Relaxed structures: Fm-3m Ar(100) on I-42d ZnGeAs2(100)

9 cells of Ar(100) on 2 of ZnGeAs2(100), with [01-1] along [001]; the film is strained by +3.0% and +1.7% in the plane and −3.5% along its normal. The learned potential PET-MAD placed the film on the substrate, for up to three pairs of terminations. DFT then relaxed up to 6 Å on each side of the interface, with the rest of the substrate held and the rest of the film rigid, and the same atoms of each slab alone.

The interface (Ar63As64Ge32Zn32), relaxed in r2SCAN+rVV10:
191
Lattice="0 11.166 0 -11.3101 0 0 0 0 56" pbc="T T F"
As -10.248 0.611 7.408
As -4.593 0.611 7.408
As -6.368 9.987 7.511
As -0.713 9.987 7.511
Ge -8.405 10.941 8.905
Ge -2.75 10.941 8.905
Ge -10.844 8.264 8.981
Ge -5.189 8.264 8.981
Zn -10.958 2.243 9.064
Zn -5.303 2.243 9.064
Zn -9.118 6.415 9.259
Zn -3.463 6.415 9.259
As -9.92 4.216 10.191
As -4.264 4.216 10.191
As -6.989 7.1 10.245
As -1.333 7.1 10.245
As -7.188 1.42 10.268
As -1.533 1.42 10.268
As -9.784 9.775 10.538
As -4.129 9.775 10.538
Zn -5.702 0.058 11.707
Zn -0.048 0.058 11.707
Ge -8.504 2.842 11.707
Ge -2.849 2.842 11.707
Ge -5.717 5.573 11.673
Ge -0.062 5.573 11.673
Zn -8.41 8.329 11.8
Zn -2.755 8.329 11.8
As -9.893 1.396 13.139
As -4.238 1.396 13.139
As -7.069 4.187 13.136
As -1.414 4.187 13.136
As -9.9 6.979 13.139
As -4.245 6.979 13.139
As -7.069 9.77 13.143
As -1.414 9.77 13.143
Ge -8.483 0 14.553
Ge -2.828 0 14.553
Zn -5.655 2.792 14.553
Zn 0 2.792 14.553
Zn -8.483 5.583 14.553
Zn -2.828 5.583 14.553
Ge -5.655 8.374 14.553
Ge 0 8.374 14.553
As -7.072 1.396 15.967
As -1.417 1.396 15.967
As -9.896 4.187 15.971
As -4.241 4.187 15.971
As -7.065 6.979 15.967
As -1.41 6.979 15.967
As -9.896 9.77 15.963
As -4.241 9.77 15.963
Zn -5.655 0 17.381
Zn 0 0 17.381
Ge -8.483 2.792 17.381
Ge -2.828 2.792 17.381
Ge -5.655 5.583 17.381
Ge 0 5.583 17.381
Zn -8.483 8.374 17.381
Zn -2.828 8.374 17.381
As -9.893 1.396 18.794
As -4.238 1.396 18.794
As -7.069 4.187 18.791
As -1.414 4.187 18.791
As -9.9 6.979 18.794
As -4.245 6.979 18.794
As -7.069 9.77 18.798
As -1.414 9.77 18.798
Ge -8.483 0 20.208
Ge -2.828 0 20.208
Zn -5.655 2.792 20.208
Zn 0 2.792 20.208
Zn -8.483 5.583 20.208
Zn -2.828 5.583 20.208
Ge -5.655 8.374 20.208
Ge 0 8.374 20.208
As -7.072 1.396 21.622
As -1.417 1.396 21.622
As -9.896 4.187 21.626
As -4.241 4.187 21.626
As -7.065 6.979 21.622
As -1.41 6.979 21.622
As -9.896 9.77 21.618
As -4.241 9.77 21.618
Zn -5.655 0 23.036
Zn 0 0 23.036
Ge -8.483 2.792 23.036
Ge -2.828 2.792 23.036
Ge -5.655 5.583 23.036
Ge 0 5.583 23.036
Zn -8.483 8.374 23.036
Zn -2.828 8.374 23.036
As -7.107 4.208 24.426
As -1.451 4.206 24.428
As -9.841 1.315 24.467
As -4.183 1.314 24.468
As -9.886 7.013 24.463
As -4.231 7.012 24.464
As -7.043 9.76 24.457
As -1.392 9.764 24.459
Zn -5.735 2.717 25.718
Zn -0.085 2.712 25.726
Zn -8.462 5.638 25.903
Zn -2.804 5.638 25.904
Ge -11.282 8.434 25.896
Ge -5.625 8.434 25.901
Ge -8.378 11.113 25.938
Ge -2.724 11.116 25.947
As -4.359 4.147 27.039
As -10.018 4.15 27.038
As -7.115 1.5 27.331
As -1.462 1.498 27.349
As -6.955 7 27.321
As -1.296 7 27.32
As -9.861 9.793 27.426
As -4.207 9.794 27.435
Zn -10.659 0.82 28.356
Zn -5.015 0.819 28.361
Zn -8.85 7.815 28.536
Zn -3.185 7.821 28.539
Ge -8.915 2.654 28.584
Ge -3.268 2.652 28.597
Ge -5.724 5.353 28.654
Ge -0.074 5.352 28.658
As -7.745 4.397 30.045
As -2.103 4.397 30.053
As -9.545 6.159 30.168
As -3.892 6.172 30.17
Ar -10.389 10.416 31.364
Ar -7.104 0.677 31.593
Ar -4.263 9.622 32.082
Ar -2.033 1.127 32.187
Ar -10.231 2.862 32.396
Ar -1.095 7.653 32.357
Ar -7.466 8.234 32.45
Ar -4.976 3.352 32.71
Ar -1.855 4.476 34.092
Ar -7.923 5.061 34.267
Ar -4.688 6.496 34.823
Ar -10.182 10.107 34.926
Ar -7.267 1.696 35.181
Ar -2.498 9.393 35.277
Ar -3.483 1.698 35.519
Ar -10.802 6.641 35.455
Ar -6.749 9.39 35.703
Ar -10.896 2.269 35.769
Ar -8.902 0.255 38.214
Ar -5.132 0.255 38.214
Ar -1.362 0.255 38.214
Ar -8.902 3.977 38.214
Ar -5.132 3.977 38.214
Ar -1.362 3.977 38.214
Ar -8.902 7.699 38.214
Ar -5.132 7.699 38.214
Ar -1.362 7.699 38.214
Ar -10.787 2.116 40.712
Ar -7.017 2.116 40.712
Ar -3.247 2.116 40.712
Ar -10.787 5.838 40.712
Ar -7.017 5.838 40.712
Ar -3.247 5.838 40.712
Ar -10.787 9.56 40.712
Ar -7.017 9.56 40.712
Ar -3.247 9.56 40.712
Ar -8.902 0.255 43.209
Ar -5.132 0.255 43.209
Ar -1.362 0.255 43.209
Ar -8.902 3.977 43.209
Ar -5.132 3.977 43.209
Ar -1.362 3.977 43.209
Ar -8.902 7.699 43.209
Ar -5.132 7.699 43.209
Ar -1.362 7.699 43.209
Ar -10.812 2.106 45.835
Ar -7.042 2.106 45.835
Ar -3.272 2.106 45.835
Ar -10.812 5.828 45.835
Ar -7.042 5.828 45.835
Ar -3.272 5.828 45.835
Ar -10.812 9.55 45.835
Ar -7.042 9.55 45.835
Ar -3.272 9.55 45.835
Ar -8.947 0.247 48.497
Ar -5.177 0.247 48.497
Ar -1.407 0.247 48.497
Ar -8.947 3.969 48.497
Ar -5.177 3.969 48.497
Ar -1.407 3.969 48.497
Ar -8.947 7.691 48.497
Ar -5.177 7.691 48.497
Ar -1.407 7.691 48.497

The strained slab of Fm-3m Ar(100) alone (Ar63), relaxed in r2SCAN+rVV10:
63
Lattice="0 11.166 0 -11.3101 0 0 0 0 28.8" pbc="T T F"
Ar -8.975 0.241 6.627
Ar -5.205 0.241 6.626
Ar -1.44 0.238 6.624
Ar -8.981 3.967 6.623
Ar -5.202 3.962 6.624
Ar -1.435 3.967 6.626
Ar -8.975 7.683 6.625
Ar -5.208 7.687 6.623
Ar -1.431 7.689 6.625
Ar -10.827 2.102 9.281
Ar -7.061 2.104 9.282
Ar -3.289 2.107 9.28
Ar -10.833 5.829 9.286
Ar -7.057 5.826 9.283
Ar -3.289 5.824 9.282
Ar -10.829 9.543 9.283
Ar -7.057 9.547 9.283
Ar -3.29 9.544 9.285
Ar -8.91 0.257 11.895
Ar -5.14 0.257 11.895
Ar -1.37 0.257 11.895
Ar -8.91 3.979 11.895
Ar -5.14 3.979 11.895
Ar -1.37 3.979 11.895
Ar -8.91 7.7 11.895
Ar -5.14 7.7 11.895
Ar -1.37 7.7 11.895
Ar -10.795 2.118 14.393
Ar -7.025 2.118 14.393
Ar -3.255 2.118 14.393
Ar -10.795 5.84 14.393
Ar -7.025 5.84 14.393
Ar -3.255 5.84 14.393
Ar -10.795 9.562 14.393
Ar -7.025 9.562 14.393
Ar -3.255 9.562 14.393
Ar -8.91 0.257 16.89
Ar -5.14 0.257 16.89
Ar -1.37 0.257 16.89
Ar -8.91 3.979 16.89
Ar -5.14 3.979 16.89
Ar -1.37 3.979 16.89
Ar -8.91 7.7 16.89
Ar -5.14 7.7 16.89
Ar -1.37 7.7 16.89
Ar -10.82 2.108 19.516
Ar -7.05 2.108 19.516
Ar -3.28 2.108 19.516
Ar -10.82 5.83 19.516
Ar -7.05 5.83 19.516
Ar -3.28 5.83 19.516
Ar -10.82 9.552 19.516
Ar -7.05 9.552 19.516
Ar -3.28 9.552 19.516
Ar -8.955 0.248 22.177
Ar -5.185 0.248 22.177
Ar -1.415 0.248 22.177
Ar -8.955 3.97 22.177
Ar -5.185 3.97 22.177
Ar -1.415 3.97 22.177
Ar -8.955 7.692 22.177
Ar -5.185 7.692 22.177
Ar -1.415 7.692 22.177

The interface (Ar63As64Ge32Zn32), relaxed in r2SCAN+rVV10:
191
Lattice="0 11.166 0 -11.3101 0 0 0 0 56" pbc="T T F"
Ge -6.095 6.124 7.29
Ge -0.44 6.124 7.29
Zn -11.301 0.007 8.795
Zn -5.646 0.007 8.795
As -9.602 1.556 8.934
As -3.947 1.556 8.934
As -7.303 9.549 9.092
As -1.648 9.549 9.092
As -6.467 4.76 9.206
As -0.812 4.76 9.206
As -10.331 6.553 9.252
As -4.676 6.553 9.252
Ge -8.551 0.016 10.512
Ge -2.896 0.016 10.512
Zn -11.151 2.689 10.471
Zn -5.496 2.689 10.471
Zn -8.397 5.554 10.557
Zn -2.742 5.554 10.557
Ge -5.734 8.371 10.593
Ge -0.079 8.371 10.593
As -7.066 1.413 11.924
As -1.411 1.413 11.924
As -9.867 4.167 11.965
As -4.212 4.167 11.965
As -7.107 6.988 12.035
As -1.452 6.988 12.035
As -9.908 9.747 11.975
As -4.253 9.747 11.975
Zn -5.655 0 13.382
Zn 0 0 13.382
Ge -8.483 2.792 13.382
Ge -2.828 2.792 13.382
Ge -5.655 5.583 13.382
Ge 0 5.583 13.382
Zn -8.483 8.374 13.382
Zn -2.828 8.374 13.382
As -9.893 1.396 14.796
As -4.238 1.396 14.796
As -7.069 4.187 14.792
As -1.414 4.187 14.792
As -9.9 6.979 14.796
As -4.245 6.979 14.796
As -7.069 9.77 14.799
As -1.414 9.77 14.799
Ge -8.483 0 16.209
Ge -2.828 0 16.209
Zn -5.655 2.792 16.209
Zn 0 2.792 16.209
Zn -8.483 5.583 16.209
Zn -2.828 5.583 16.209
Ge -5.655 8.374 16.209
Ge 0 8.374 16.209
As -7.072 1.396 17.623
As -1.417 1.396 17.623
As -9.896 4.187 17.627
As -4.241 4.187 17.627
As -7.065 6.979 17.623
As -1.41 6.979 17.623
As -9.896 9.77 17.62
As -4.241 9.77 17.62
Zn -5.655 0 19.037
Zn 0 0 19.037
Ge -8.483 2.792 19.037
Ge -2.828 2.792 19.037
Ge -5.655 5.583 19.037
Ge 0 5.583 19.037
Zn -8.483 8.374 19.037
Zn -2.828 8.374 19.037
As -7.069 4.187 20.447
As -1.414 4.187 20.447
As -9.893 1.396 20.451
As -4.238 1.396 20.451
As -9.9 6.979 20.451
As -4.245 6.979 20.451
As -7.069 9.77 20.454
As -1.414 9.77 20.454
Ge -8.483 0 21.864
Ge -2.828 0 21.864
Zn -5.655 2.792 21.864
Zn 0 2.792 21.864
Zn -8.483 5.583 21.864
Zn -2.828 5.583 21.864
Ge -5.655 8.374 21.864
Ge 0 8.374 21.864
As -7.072 1.396 23.278
As -1.417 1.396 23.278
As -9.896 4.187 23.282
As -4.241 4.187 23.282
As -7.065 6.979 23.278
As -1.41 6.979 23.278
As -9.896 9.77 23.275
As -4.241 9.77 23.275
Zn -5.723 11.102 24.644
Ge -8.469 2.813 24.715
Ge -2.819 2.8 24.689
Ge -11.281 5.606 24.679
Ge -5.642 5.587 24.721
Zn -8.523 8.336 24.687
Zn -2.859 8.342 24.714
Zn -0.027 11.156 24.691
As -4.284 1.349 25.974
As -9.91 1.395 26.104
As -1.368 4.222 26.09
As -9.917 6.987 26.148
As -7.093 9.712 26.073
As -1.45 9.774 26.094
As -7.052 4.203 26.173
As -4.234 6.946 26.183
Ge -2.922 0.008 27.445
Zn -5.615 2.68 27.493
Zn -11.175 2.937 27.538
Ge -8.522 11.09 27.474
Zn -8.415 5.695 27.624
Zn -2.648 5.68 27.604
Ge -5.728 8.336 27.566
Ge -0.081 8.378 27.557
As -1.859 1.813 28.778
As -3.635 3.582 28.809
As -7.082 1.249 29.027
Ge -8.72 2.884 29.049
As -10.121 9.965 28.979
As -4.513 10.025 28.95
As -6.763 6.788 29.133
As -10.174 4.55 29.239
As -1.159 6.876 29.162
Zn -8.466 8.336 29.338
Zn -2.849 8.434 29.351
Ge -3.472 2.079 30.64
Ar -1.538 10.61 32.313
Ar -4.599 5.081 32.526
Ar -0.75 3.793 32.562
Ar -9.453 7.5 32.637
Ar -8.078 3.998 32.698
Ar -9.426 0.368 32.802
Ar -5.725 8.427 32.76
Ar -5.913 0.781 33.065
Ar -1.768 7.257 33.152
Ar -3.355 2.548 35.045
Ar -7.201 6.19 35.528
Ar -11.128 9.544 35.518
Ar -3.595 9.953 35.471
Ar -10.993 2.115 35.624
Ar -10.912 5.811 35.604
Ar -7.432 9.867 35.647
Ar -7.286 2.434 35.8
Ar -3.541 6.099 35.854
Ar -9.169 0.471 38.211
Ar -5.399 0.471 38.211
Ar -1.629 0.471 38.211
Ar -9.169 4.193 38.211
Ar -5.399 4.193 38.211
Ar -1.629 4.193 38.211
Ar -9.169 7.915 38.211
Ar -5.399 7.915 38.211
Ar -1.629 7.915 38.211
Ar -11.054 2.332 40.708
Ar -7.284 2.332 40.708
Ar -3.514 2.332 40.708
Ar -11.054 6.054 40.708
Ar -7.284 6.054 40.708
Ar -3.514 6.054 40.708
Ar -11.054 9.776 40.708
Ar -7.284 9.776 40.708
Ar -3.514 9.776 40.708
Ar -9.169 0.471 43.206
Ar -5.399 0.471 43.206
Ar -1.629 0.471 43.206
Ar -9.169 4.193 43.206
Ar -5.399 4.193 43.206
Ar -1.629 4.193 43.206
Ar -9.169 7.915 43.206
Ar -5.399 7.915 43.206
Ar -1.629 7.915 43.206
Ar -11.079 2.322 45.832
Ar -7.309 2.322 45.832
Ar -3.539 2.322 45.832
Ar -11.079 6.044 45.832
Ar -7.309 6.044 45.832
Ar -3.539 6.044 45.832
Ar -11.079 9.766 45.832
Ar -7.309 9.766 45.832
Ar -3.539 9.766 45.832
Ar -9.215 0.462 48.493
Ar -5.445 0.462 48.493
Ar -1.675 0.462 48.493
Ar -9.215 4.184 48.493
Ar -5.445 4.184 48.493
Ar -1.675 4.184 48.493
Ar -9.215 7.906 48.493
Ar -5.445 7.906 48.493
Ar -1.675 7.906 48.493
